Relaxed structures from a DFT study of Ta substituting for Ru at the Σ3 (112)[1-10] symmetric tilt grain boundary in CsCl-type RuAl

They can include metastable forms and reference structures, such as a clean host or a free molecule. Learned potentials proposed many of the starting structures, and made any amorphous part.

A periodic cell (Al64Ru63Ta), relaxed in r2SCAN:
128
Lattice="11.9321 0 0 0 11.9321 0 0 0 11.9321" pbc="T T T"
Ru 2.826 0.001 0.001
Ru 5.965 0 0
Ru 9.104 0 0
Ru 11.931 2.819 0
Ru 2.992 2.995 0.001
Ru 5.965 2.975 0
Ru 8.937 2.995 0
Ru 2.973 5.966 0
Ru 5.965 5.966 0
Ru 8.957 5.966 0
Ru 11.931 5.966 0
Ru 2.992 8.938 0.001
Ru 8.938 8.938 0
Ru 5.965 8.958 0.001
Ru -0.001 9.117 0.001
Ta 11.93 11.931 0
Al 4.465 1.485 1.484
Al 7.464 1.485 1.484
Al 1.481 4.465 1.484
Al 4.48 4.48 1.484
Al 7.449 4.481 1.484
Al 10.448 4.465 1.483
Al 1.481 7.467 1.483
Al 4.48 7.452 1.484
Al 7.45 7.452 1.484
Al 10.448 7.467 1.483
Al 4.465 10.448 1.484
Al 7.464 10.447 1.484
Al 1.599 1.6 1.603
Al 10.329 1.6 1.602
Al 1.601 10.334 1.604
Al 10.329 10.333 1.603
Ru 11.93 0 2.831
Ru 2.995 0.001 2.996
Ru 5.965 0 2.975
Ru 8.934 0 2.994
Ru 3.02 3.022 3.022
Ru 5.965 2.981 2.983
Ru 8.909 3.022 3.022
Ru 11.93 2.996 2.995
Ru 2.98 5.967 2.981
Ru 5.964 5.966 2.978
Ru 8.95 5.966 2.982
Ru 11.93 5.966 2.975
Ru 3.02 8.91 3.022
Ru 8.909 8.91 3.021
Ru 11.93 8.938 2.994
Ru 5.965 8.951 2.983
Al 1.483 1.485 4.466
Al 4.48 1.485 4.482
Al 7.45 1.484 4.482
Al 10.446 1.484 4.466
Al 1.483 4.482 4.481
Al 4.488 4.491 4.489
Al 7.441 4.491 4.49
Al 10.447 4.481 4.481
Al 4.489 7.442 4.49
Al 7.441 7.442 4.489
Al 1.482 7.451 4.481
Al 10.447 7.452 4.481
Al 1.483 10.448 4.466
Al 4.479 10.448 4.482
Al 7.45 10.448 4.481
Al 10.446 10.448 4.466
Ru 2.973 0 5.966
Ru 5.965 0 5.966
Ru 8.957 0 5.966
Ru 11.931 0 5.966
Ru 2.981 2.982 5.966
Ru 5.965 2.979 5.967
Ru 8.949 2.982 5.967
Ru 11.931 2.974 5.967
Ru 2.976 5.966 5.967
Ru 5.965 5.966 5.966
Ru 8.953 5.966 5.966
Ru 11.931 5.966 5.966
Ru 2.98 8.95 5.966
Ru 5.965 8.954 5.966
Ru 8.949 8.95 5.967
Ru 11.931 8.959 5.966
Al 4.488 4.491 7.444
Al 7.441 4.491 7.443
Al 4.489 7.442 7.443
Al 7.441 7.442 7.443
Al 1.483 1.484 7.467
Al 4.48 1.484 7.451
Al 7.45 1.484 7.451
Al 10.446 1.484 7.467
Al 1.483 4.481 7.452
Al 10.447 4.481 7.452
Al 1.482 7.452 7.452
Al 10.447 7.451 7.452
Al 1.483 10.448 7.467
Al 4.479 10.448 7.451
Al 7.45 10.448 7.451
Al 10.447 10.448 7.467
Ru 2.995 0.001 8.938
Ru 8.935 0 8.938
Ru -0.001 2.994 8.938
Ru 3.02 3.022 8.911
Ru 8.909 3.022 8.911
Ru -0.001 8.938 8.938
Ru 3.02 8.91 8.911
Ru 8.91 8.91 8.911
Ru 5.964 8.952 8.95
Ru 5.965 0 8.958
Ru 5.965 2.981 8.95
Ru 2.979 5.967 8.951
Ru 5.965 5.967 8.955
Ru 8.95 5.966 8.952
Ru 11.931 5.966 8.958
Ru -0.001 0 9.103
Al 1.6 1.6 10.331
Al 10.329 1.6 10.33
Al 1.602 10.333 10.33
Al 10.329 10.333 10.329
Al 4.465 1.485 10.449
Al 7.465 1.484 10.449
Al 1.482 4.466 10.449
Al 4.479 4.481 10.448
Al 7.449 4.481 10.448
Al 10.448 4.465 10.45
Al 1.481 7.467 10.45
Al 4.48 7.452 10.449
Al 7.45 7.453 10.449
Al 10.448 7.467 10.449
Al 4.465 10.447 10.449
Al 7.464 10.448 10.449

A periodic cell (Al88Ru87Ta), relaxed in r2SCAN with the first 24 atoms held:
176
Lattice="8.4373 5.1668 0 -8.4373 5.1668 0 0 0 27.0687" pbc="T T T"
Al 1.055 0.953 0
Ru -3.164 3.517 0
Ru 1.055 3.517 0
Ru 5.273 3.517 0
Al -3.164 6.119 0
Al 1.055 6.119 0
Al 5.273 6.119 0
Ru 1.055 8.684 0
Ru -5.273 5.135 1.256
Ru -1.054 5.135 1.256
Ru 3.164 5.135 1.256
Ru 7.382 5.135 1.256
Al -1.054 2.572 1.362
Al 3.164 2.572 1.362
Al -1.055 7.739 1.362
Al 3.164 7.739 1.362
Al -1.054 2.572 25.707
Al 3.164 2.572 25.707
Al -1.055 7.739 25.707
Al 3.164 7.739 25.707
Ru -5.273 5.135 25.813
Ru -1.054 5.135 25.813
Ru 3.164 5.135 25.813
Ru 7.382 5.135 25.813
Ru 1.054 1.692 2.454
Al -3.165 4.282 2.516
Al 1.053 4.28 2.511
Al 5.272 4.281 2.518
Ru -3.165 6.859 2.453
Ru 1.053 6.858 2.454
Ru 5.272 6.856 2.452
Al 1.053 9.447 2.51
Al -1.06 0.896 3.74
Ru -5.276 3.475 3.731
Ru -1.053 3.474 3.732
Ru 3.162 3.474 3.732
Al -5.273 6.064 3.743
Al -1.058 6.064 3.743
Al 3.166 6.063 3.741
Ru -1.054 8.64 3.732
Al -3.165 2.594 4.9
Al 1.055 2.6 4.919
Ru -7.385 5.191 4.917
Ru -3.165 5.193 4.929
Ru 1.056 5.191 4.918
Ru 5.273 5.188 4.931
Al -3.165 7.767 4.918
Al 1.053 7.767 4.919
Ru -1.056 1.777 6.158
Al -5.283 4.365 6.157
Al -1.046 4.366 6.159
Al 3.162 4.359 6.165
Ru -5.272 6.946 6.163
Ru -1.058 6.946 6.163
Ru 3.164 6.944 6.158
Al -1.052 9.526 6.167
Al 1.052 0.888 7.345
Ru -3.164 3.483 7.321
Al 1.056 6.056 7.345
Ru 1.054 3.476 7.362
Ru 5.274 3.48 7.364
Al -3.164 6.072 7.376
Al 5.274 6.063 7.362
Ru 1.057 8.643 7.363
Al -1.088 2.671 8.597
Al 3.174 2.654 8.608
Ru -5.274 5.236 8.588
Ru -1.055 5.236 8.589
Ru 3.165 5.231 8.595
Ru 7.381 5.231 8.596
Al -1.064 7.821 8.608
Al 3.199 7.837 8.597
Al -3.165 4.321 9.695
Ru 1 1.816 9.754
Al 1.043 4.384 9.788
Al 5.273 4.356 9.791
Ru 5.274 6.945 9.795
Ru 1.11 6.983 9.755
Al 1.068 9.551 9.788
Ru -3.163 6.89 9.922
Al -5.422 6.183 10.921
Al -0.905 6.184 10.922
Al -1.06 0.975 11.003
Al 3.169 6.141 11.002
Ru -5.195 3.621 11.138
Ru -1.134 3.623 11.139
Ru 3.138 3.554 11.062
Ru -1.028 8.722 11.061
Al -3.164 2.589 12.2
Al 1.022 2.678 12.152
Al 1.087 7.845 12.152
Al -3.164 8.053 12.179
Ru -7.404 5.278 12.273
Ru 1.073 5.278 12.272
Ru 5.272 5.303 12.279
Ta -3.165 5.393 12.377
Ru -1.043 1.64 13.537
Al 3.158 4.225 13.531
Ru -5.254 6.78 13.454
Ru -1.075 6.78 13.454
Ru 3.149 6.807 13.537
Al -1.052 9.392 13.531
Al -5.382 4.165 13.63
Al -0.948 4.164 13.63
Ru -7.411 5.145 14.82
Ru -3.166 5.057 14.805
Ru 1.079 5.145 14.82
Ru 5.271 5.106 14.812
Al -3.164 2.491 14.915
Al 1.059 2.532 14.91
Al -3.164 7.641 14.876
Al 1.05 7.699 14.911
Ru -5.277 3.416 16.022
Ru -1.051 3.416 16.023
Ru 3.179 3.423 15.978
Al -5.289 6.004 16.025
Al -1.041 6.004 16.025
Ru -1.069 8.589 15.978
Al -1.068 0.84 16.052
Al 3.176 6.007 16.053
Ru 1.057 1.656 17.281
Al -3.163 4.221 17.305
Al 1.062 4.233 17.285
Al 5.275 4.229 17.289
Ru -3.165 6.816 17.257
Ru 1.051 6.823 17.281
Ru 5.273 6.818 17.293
Al 1.05 9.4 17.285
Al -1.053 2.547 18.471
Al 3.167 2.547 18.45
Ru -5.272 5.129 18.465
Ru -1.056 5.129 18.465
Ru 3.164 5.122 18.471
Ru 7.383 5.122 18.471
Al -1.06 7.714 18.45
Al 3.16 7.714 18.471
Al 1.054 0.804 19.709
Ru -3.165 3.388 19.717
Ru 1.057 3.389 19.707
Ru 5.272 3.385 19.706
Al -3.164 5.971 19.703
Al 1.055 5.971 19.709
Al 5.273 5.966 19.715
Ru 1.049 8.556 19.707
Ru -1.055 1.702 20.906
Al -5.277 4.289 20.899
Al -1.054 4.289 20.899
Al 3.164 4.288 20.902
Ru -5.274 6.871 20.902
Ru -1.055 6.871 20.902
Ru 3.163 6.869 20.906
Al -1.059 9.455 20.902
Ru -7.385 5.132 22.141
Ru -3.166 5.133 22.139
Ru 1.052 5.132 22.141
Ru 5.271 5.131 22.143
Al -3.165 2.54 22.156
Al 1.053 2.542 22.151
Al -3.165 7.709 22.151
Al 1.054 7.708 22.151
Al -1.058 0.855 23.326
Ru -5.275 3.433 23.332
Ru -1.055 3.433 23.332
Ru 3.162 3.432 23.332
Al -5.276 6.022 23.325
Al -1.058 6.022 23.325
Al 3.161 6.022 23.327
Ru -1.055 8.598 23.332
Ru 1.053 1.666 24.614
Al -3.165 4.254 24.553
Al 1.054 4.254 24.554
Al 5.272 4.253 24.554
Ru -3.166 6.832 24.614
Ru 1.052 6.833 24.614
Ru 5.272 6.831 24.616
Al 1.054 9.42 24.554

A periodic cell (Al88Ru87Ta), relaxed in r2SCAN with the first 24 atoms held:
176
Lattice="8.4373 5.1668 0 -8.4373 5.1668 0 0 0 27.0687" pbc="T T T"
Al 1.055 0.953 0
Ru -3.164 3.517 0
Ru 1.055 3.517 0
Ru 5.273 3.517 0
Al -3.164 6.119 0
Al 1.055 6.119 0
Al 5.273 6.119 0
Ru 1.055 8.684 0
Ru -5.273 5.135 1.256
Ru -1.054 5.135 1.256
Ru 3.164 5.135 1.256
Ru 7.382 5.135 1.256
Al -1.054 2.572 1.362
Al 3.164 2.572 1.362
Al -1.055 7.739 1.362
Al 3.164 7.739 1.362
Al -1.054 2.572 25.707
Al 3.164 2.572 25.707
Al -1.055 7.739 25.707
Al 3.164 7.739 25.707
Ru -5.273 5.135 25.813
Ru -1.054 5.135 25.813
Ru 3.164 5.135 25.813
Ru 7.382 5.135 25.813
Ru 1.053 1.679 2.454
Al -3.161 4.268 2.514
Al 1.05 4.268 2.513
Al 5.273 4.269 2.517
Ru -3.169 6.848 2.453
Ru 1.057 6.848 2.454
Ru 5.273 6.846 2.454
Al 1.052 9.435 2.516
Al -1.056 0.872 3.743
Ru -1.054 3.447 3.737
Ru -5.271 3.453 3.729
Ru 3.16 3.453 3.729
Al -5.278 6.041 3.745
Al -1.057 6.03 3.717
Al 3.166 6.041 3.744
Ru -1.056 8.618 3.738
Al -3.164 2.568 4.919
Al 1.055 2.567 4.92
Ru -7.387 5.162 4.929
Ru -3.164 5.16 4.923
Ru 1.054 5.16 4.921
Ru 5.277 5.161 4.931
Al -3.176 7.738 4.913
Al 1.066 7.739 4.913
Ru -1.054 6.895 6.114
Ru -1.055 1.728 6.166
Al -5.269 4.316 6.156
Al -1.054 4.313 6.166
Al 3.16 4.315 6.157
Ru -5.276 6.896 6.167
Ru 3.168 6.896 6.166
Al -1.054 9.488 6.189
Al 1.046 0.841 7.37
Ru -3.163 3.428 7.358
Ru 1.056 3.428 7.359
Ru 5.266 3.434 7.351
Al -3.135 6.026 7.354
Al 1.028 6.026 7.354
Al 5.284 6.008 7.372
Ru 1.065 8.6 7.352
Al -1.054 7.704 8.484
Al -1.054 2.588 8.602
Al 3.168 2.608 8.613
Ru -5.221 5.2 8.573
Ru -1.054 5.16 8.597
Ru 3.113 5.199 8.573
Al 3.163 7.774 8.613
Ru 7.384 5.09 8.738
Al 5.118 4.328 9.707
Al 1.213 9.494 9.708
Ru 1.066 1.72 9.793
Al -3.158 4.302 9.78
Al 1.052 4.302 9.78
Ru -3.102 6.935 9.84
Ru 0.993 6.937 9.839
Ru 5.264 6.886 9.794
Al -1.054 1.123 11.006
Al -5.283 6.042 11.019
Al -1.054 5.987 11.032
Al 3.176 6.043 11.019
Ru -5.249 3.472 11.087
Ru -1.054 3.533 11.083
Ru 3.142 3.473 11.086
Ta -1.055 8.767 11.122
Al -3.155 2.56 12.186
Al 1.046 2.561 12.185
Ru -7.547 5.076 12.174
Ru 5.439 5.075 12.175
Ru -3.175 5.16 12.281
Ru 1.065 5.16 12.28
Al -3.304 7.662 12.259
Al 1.194 7.662 12.258
Ru -1.055 1.68 13.543
Al -5.322 4.227 13.533
Al 3.208 4.228 13.533
Ru -5.328 6.811 13.549
Ru 3.216 6.813 13.55
Ru -1.056 6.922 13.493
Al -1.055 4.269 13.556
Al -1.054 9.473 13.777
Ru -7.364 5.214 14.832
Ru -3.18 5.219 14.793
Ru 1.067 5.221 14.792
Ru 5.252 5.211 14.831
Al -3.152 2.614 14.905
Al 1.044 2.617 14.904
Al -3.18 7.781 14.93
Al 1.072 7.783 14.929
Ru -5.251 3.497 16.005
Ru -1.054 3.498 15.994
Ru 3.145 3.497 16.005
Al -1.056 6.054 16.044
Al -1.055 0.895 16.057
Al -5.273 6.078 16.077
Al 3.163 6.077 16.077
Ru -1.054 8.613 16.068
Ru 1.047 1.724 17.285
Al -3.157 4.302 17.288
Al 1.052 4.302 17.287
Al 5.264 4.306 17.277
Ru -3.162 6.886 17.292
Ru 1.052 6.887 17.291
Ru 5.28 6.89 17.286
Al 1.067 9.473 17.277
Al -1.055 2.605 18.464
Al 3.159 2.6 18.462
Ru -5.269 5.176 18.482
Ru -1.053 5.179 18.476
Ru 3.162 5.176 18.482
Ru 7.383 5.174 18.475
Al -1.055 7.76 18.499
Al 3.166 7.767 18.462
Al 1.055 0.85 19.711
Ru -3.165 3.435 19.71
Ru 1.054 3.435 19.711
Ru 5.267 3.437 19.709
Al -3.162 6.017 19.719
Al 1.054 6.018 19.719
Al 5.274 6.017 19.712
Ru 1.058 8.604 19.709
Ru -1.054 1.739 20.906
Al -5.274 4.324 20.91
Al -1.057 4.323 20.907
Al 3.161 4.324 20.91
Ru -5.274 6.906 20.906
Ru -1.054 6.903 20.919
Ru 3.165 6.906 20.907
Al -1.057 9.488 20.905
Ru -7.385 5.162 22.143
Ru -3.166 5.162 22.147
Ru 1.052 5.162 22.147
Ru 5.272 5.161 22.143
Al -3.164 2.57 22.154
Al 1.054 2.57 22.154
Al -3.166 7.738 22.152
Al 1.056 7.738 22.152
Al -1.057 0.875 23.327
Ru -5.274 3.453 23.336
Ru -1.055 3.451 23.335
Ru 3.163 3.453 23.336
Al -5.277 6.042 23.327
Al -1.058 6.04 23.334
Al 3.162 6.042 23.327
Ru -1.055 8.619 23.336
Ru 1.053 1.677 24.616
Al -3.163 4.266 24.556
Al 1.053 4.266 24.556
Al 5.273 4.267 24.554
Ru -3.167 6.846 24.617
Ru 1.054 6.845 24.616
Ru 5.272 6.844 24.616
Al 1.054 9.434 24.555

A periodic cell (Al88Ru87Ta), relaxed in r2SCAN with the first 24 atoms held:
176
Lattice="8.4373 5.1668 0 -8.4373 5.1668 0 0 0 27.0687" pbc="T T T"
Al 1.055 0.953 0
Ru -3.164 3.517 0
Ru 1.055 3.517 0
Ru 5.273 3.517 0
Al -3.164 6.119 0
Al 1.055 6.119 0
Al 5.273 6.119 0
Ru 1.055 8.684 0
Ru -5.273 5.135 1.256
Ru -1.054 5.135 1.256
Ru 3.164 5.135 1.256
Ru 7.382 5.135 1.256
Al -1.054 2.572 1.362
Al 3.164 2.572 1.362
Al -1.055 7.739 1.362
Al 3.164 7.739 1.362
Al -1.054 2.572 25.707
Al 3.164 2.572 25.707
Al -1.055 7.739 25.707
Al 3.164 7.739 25.707
Ru -5.273 5.135 25.813
Ru -1.054 5.135 25.813
Ru 3.164 5.135 25.813
Ru 7.382 5.135 25.813
Ru 1.053 1.683 2.452
Al -3.166 4.272 2.512
Al 1.054 4.273 2.512
Al 5.271 4.272 2.515
Ru 5.272 6.849 2.452
Ru -3.165 6.851 2.453
Ru 1.053 6.852 2.454
Al 1.053 9.44 2.514
Al -1.057 0.881 3.741
Ru -5.275 3.46 3.734
Ru -1.056 3.456 3.723
Ru 3.162 3.46 3.734
Al -5.279 6.049 3.735
Al -1.057 6.047 3.738
Al 3.164 6.049 3.736
Ru -1.056 8.627 3.732
Al -3.16 2.582 4.912
Al 1.048 2.582 4.913
Ru -7.384 5.173 4.926
Ru -3.171 5.176 4.919
Ru 1.059 5.175 4.92
Ru 5.273 5.173 4.926
Al -3.166 7.752 4.918
Al 1.053 7.751 4.919
Al -1.055 4.322 6.12
Ru -1.055 1.743 6.162
Al -5.276 4.336 6.165
Al 3.165 4.336 6.164
Ru -5.28 6.919 6.152
Ru -1.057 6.916 6.155
Ru 3.169 6.918 6.152
Al -1.055 9.498 6.164
Ru -3.158 3.452 7.35
Al -3.18 6.04 7.346
Al 1.069 6.04 7.345
Al 1.055 0.864 7.364
Ru 1.049 3.451 7.351
Ru 5.274 3.455 7.363
Al 5.271 6.033 7.364
Ru 1.052 8.621 7.364
Ru -1.055 5.178 8.513
Al -1.055 2.604 8.605
Al 3.149 2.617 8.59
Ru -5.271 5.192 8.596
Ru 3.161 5.192 8.596
Ru 7.382 5.177 8.607
Al -1.055 7.781 8.6
Al 3.18 7.785 8.59
Ru 1.045 1.743 9.791
Al -3.13 4.335 9.769
Al 1.021 4.336 9.771
Al 5.279 4.326 9.797
Ru -3.176 6.925 9.777
Ru 1.067 6.925 9.777
Ru 5.283 6.911 9.791
Al 1.05 9.493 9.797
Al -1.055 6.001 10.806
Al -1.055 0.879 11.02
Ru -5.204 3.556 11.038
Ru 3.095 3.555 11.037
Al -5.277 6.117 11.008
Al 3.168 6.117 11.008
Ru -1.055 3.49 11.075
Ru -1.054 8.523 11.25
Al -3.336 7.856 12.118
Al 1.228 7.857 12.116
Al -3.158 2.623 12.181
Al 1.047 2.624 12.181
Ru -7.366 5.234 12.259
Ru 5.255 5.234 12.258
Ru -3.066 5.311 12.315
Ru 0.952 5.314 12.315
Ta -1.054 6.801 13.393
Ru -1.056 1.668 13.533
Al -5.249 4.261 13.535
Al 3.136 4.262 13.533
Ru -5.294 6.851 13.534
Ru 3.18 6.851 13.534
Al -1.056 4.088 13.566
Al -1.059 9.562 13.555
Ru -7.364 5.178 14.817
Ru -3.138 5.2 14.814
Ru 1.026 5.199 14.816
Ru 5.25 5.178 14.818
Al -3.161 2.563 14.907
Al 1.052 2.563 14.907
Al -3.279 7.767 14.944
Al 1.171 7.767 14.946
Ru -1.054 8.529 15.869
Al -1.056 0.848 16.044
Ru -5.23 3.508 16.029
Ru -1.054 3.453 16.015
Ru 3.122 3.507 16.028
Al -1.055 5.996 16.136
Al -5.279 6.076 16.061
Al 3.169 6.076 16.061
Ru 1.046 1.698 17.286
Al -3.142 4.287 17.31
Al 1.035 4.287 17.31
Al 5.283 4.277 17.277
Ru -3.169 6.876 17.291
Ru 1.059 6.875 17.291
Ru 5.28 6.865 17.286
Al 1.049 9.443 17.278
Al -1.056 2.58 18.472
Al 3.156 2.585 18.473
Ru -5.276 5.161 18.477
Ru -1.054 5.161 18.514
Ru 3.168 5.161 18.476
Ru 7.383 5.151 18.462
Al -1.055 7.751 18.455
Al 3.171 7.752 18.473
Al 1.054 0.835 19.713
Ru -3.163 3.421 19.72
Ru 1.052 3.421 19.718
Ru 5.276 3.423 19.706
Al -3.174 6.007 19.719
Al 1.065 6.007 19.719
Al 5.275 6.002 19.712
Ru 1.049 8.589 19.706
Ru -1.055 1.724 20.909
Al -5.279 4.313 20.905
Al -1.056 4.308 20.926
Al 3.165 4.313 20.905
Ru -5.277 6.895 20.914
Ru -1.055 6.897 20.907
Ru 3.167 6.895 20.914
Al -1.056 9.479 20.904
Ru -7.385 5.154 22.146
Ru -3.17 5.156 22.147
Ru 1.056 5.155 22.146
Ru 5.272 5.153 22.145
Al -3.162 2.563 22.158
Al 1.051 2.563 22.158
Al -3.165 7.731 22.151
Al 1.054 7.731 22.152
Al -1.057 0.869 23.328
Ru -5.274 3.448 23.335
Ru -1.056 3.445 23.34
Ru 3.163 3.448 23.335
Al -5.278 6.037 23.332
Al -1.057 6.036 23.327
Al 3.162 6.037 23.331
Ru -1.056 8.614 23.335
Ru 1.052 1.675 24.618
Al -3.165 4.264 24.556
Al 1.054 4.264 24.556
Al 5.272 4.263 24.555
Ru -3.165 6.843 24.616
Ru 1.052 6.842 24.616
Ru 5.271 6.841 24.617
Al 1.054 9.43 24.555

A slab (Al88Ru87Ta, net moment 3.8 μB), relaxed in r2SCAN with the first 24 atoms held:
176
Lattice="8.4373 5.1668 0 -8.4373 5.1668 0 0 0 38.54" pbc="T T F"
Al -1.054 2.571 17.3
Al 3.165 2.571 17.3
Al -1.054 7.738 17.3
Al 3.165 7.738 17.3
Ru -5.272 5.135 17.399
Ru -1.054 5.135 17.399
Ru 3.165 5.136 17.399
Ru 7.383 5.135 17.399
Al 1.055 0.956 18.665
Ru -3.163 3.521 18.657
Ru 1.055 3.522 18.657
Ru 5.274 3.521 18.657
Al -3.163 6.123 18.665
Al 1.055 6.123 18.665
Al 5.274 6.123 18.665
Ru 1.055 8.688 18.657
Ru -5.272 5.139 19.915
Ru -1.054 5.139 19.915
Ru 3.165 5.139 19.915
Ru 7.383 5.139 19.915
Al -1.054 2.576 20.02
Al 3.165 2.576 20.02
Al -1.054 7.743 20.02
Al 3.165 7.743 20.02
Al 1.009 2.395 6.475
Ru -3.162 5.279 6.452
Al 1.099 7.561 6.475
Al -3.164 2.797 6.585
Ru -7.403 5.02 6.578
Ru 1.081 5.02 6.577
Al -3.164 7.824 6.594
Ru -5.322 3.517 7.538
Ru -1.008 3.516 7.538
Ru 3.086 3.496 7.544
Ru -0.977 8.665 7.545
Al -1.078 0.933 7.663
Al -5.228 6.079 7.66
Al -1.095 6.079 7.66
Al 3.19 6.101 7.664
Al 5.274 4.336 8.794
Al -3.163 4.366 8.842
Ru 5.274 6.922 8.823
Ru 1.06 1.683 8.863
Ru -3.162 6.942 8.902
Ru 1.053 6.85 8.863
Al 1.042 4.271 8.954
Al 1.067 9.438 8.955
Al -1.041 2.606 10.024
Al 3.152 2.612 10.036
Ru 3.186 5.18 10.041
Ru 7.36 5.181 10.042
Al -1.039 7.779 10.036
Al 3.153 7.772 10.025
Ru -5.266 5.181 10.08
Ru -1.061 5.182 10.08
Al 1.042 0.842 11.295
Ru -3.164 3.448 11.269
Ru 1.052 3.421 11.307
Ru 5.274 3.454 11.259
Al -3.163 6.032 11.307
Al 1.069 6.009 11.295
Al 5.273 6.03 11.286
Ru 1.057 8.588 11.306
Ru -1.06 1.732 12.48
Al -5.269 4.313 12.502
Al -1.059 4.313 12.502
Al 3.169 4.32 12.483
Ru -5.279 6.897 12.482
Ru -1.048 6.897 12.483
Ru 3.17 6.899 12.481
Al -1.06 9.487 12.484
Al -3.164 2.575 13.727
Al 1.05 2.563 13.744
Ru -7.386 5.155 13.729
Ru -3.165 5.162 13.728
Ru 1.057 5.155 13.729
Ru 5.273 5.16 13.726
Al -3.163 7.739 13.719
Al 1.059 7.73 13.744
Al -1.057 0.875 14.909
Ru -5.273 3.449 14.926
Ru -1.054 3.449 14.927
Ru 3.166 3.449 14.917
Al -5.276 6.04 14.91
Al -1.055 6.04 14.909
Al 3.163 6.041 14.909
Ru -1.056 8.617 14.917
Al -3.165 4.267 16.14
Al 1.057 4.267 16.141
Al 5.273 4.265 16.14
Al 1.052 9.434 16.141
Ru 1.053 1.68 16.207
Ru -3.165 6.845 16.199
Ru 1.054 6.847 16.207
Ru 5.272 6.847 16.204
Ru 1.053 1.69 21.119
Ru -3.164 6.854 21.117
Ru 1.054 6.856 21.119
Ru 5.272 6.855 21.118
Al -3.164 4.274 21.176
Al 1.054 4.277 21.177
Al 5.273 4.276 21.178
Al 1.054 9.444 21.176
Al -1.057 0.878 22.402
Ru -5.274 3.457 22.395
Ru -1.055 3.457 22.395
Ru 3.161 3.458 22.395
Al -5.275 6.045 22.402
Al -1.057 6.045 22.402
Al 3.163 6.044 22.402
Ru -1.053 8.624 22.395
Al -3.164 2.583 23.592
Al 1.053 2.584 23.593
Ru -7.382 5.172 23.594
Ru -3.165 5.167 23.592
Ru 1.053 5.173 23.595
Ru 5.273 5.172 23.598
Al -3.164 7.745 23.577
Al 1.056 7.751 23.594
Ru -1.056 1.737 24.828
Al -5.274 4.32 24.824
Al -1.055 4.32 24.824
Al 3.158 4.322 24.824
Ru -5.274 6.905 24.825
Ru -1.053 6.905 24.826
Ru 3.166 6.904 24.826
Al -1.049 9.489 24.824
Al 1.057 0.864 26.031
Ru -3.164 3.443 26.046
Ru 5.274 3.436 26.019
Al -3.163 6.021 26.022
Al 1.054 6.031 26.032
Al 5.274 6.027 26.041
Ru 1.052 3.445 26.052
Ru 1.057 8.612 26.053
Al -1.059 2.59 27.263
Al 3.164 2.595 27.256
Ru -5.272 5.171 27.251
Ru -1.053 5.171 27.251
Ru 3.154 5.173 27.255
Ru 7.396 5.173 27.255
Al -1.052 7.761 27.257
Al 3.17 7.756 27.262
Al 5.275 4.306 28.411
Ru -3.163 6.898 28.448
Ru 1.053 1.746 28.468
Al -3.162 4.336 28.503
Al 1.055 4.34 28.524
Ru 1.058 6.912 28.47
Ru 5.274 6.899 28.493
Al 1.058 9.507 28.524
Al -5.275 6.045 29.637
Al -1.05 6.046 29.637
Al -1.031 0.874 29.658
Ru -5.261 3.463 29.691
Ru -1.065 3.464 29.692
Ru 3.184 3.477 29.686
Al 3.144 6.039 29.659
Ru -1.072 8.645 29.686
Al -3.163 2.702 30.865
Al 1.077 2.678 30.866
Ru 5.275 5.168 30.939
Al -3.162 7.797 30.871
Al 1.037 7.845 30.867
Ru -7.35 5.264 31.038
Ru -3.165 5.31 31
Ru 1.023 5.264 31.039
Ru -5.288 6.805 32.011
Ru -1.036 6.804 32.012
Ru -1.078 1.669 32.103
Al -5.227 4.212 32.065
Al -1.103 4.214 32.066
Al 3.121 4.227 32.083
Ru 3.19 6.835 32.103
Al -1.009 9.394 32.084
Ta 5.276 6.241 33.087
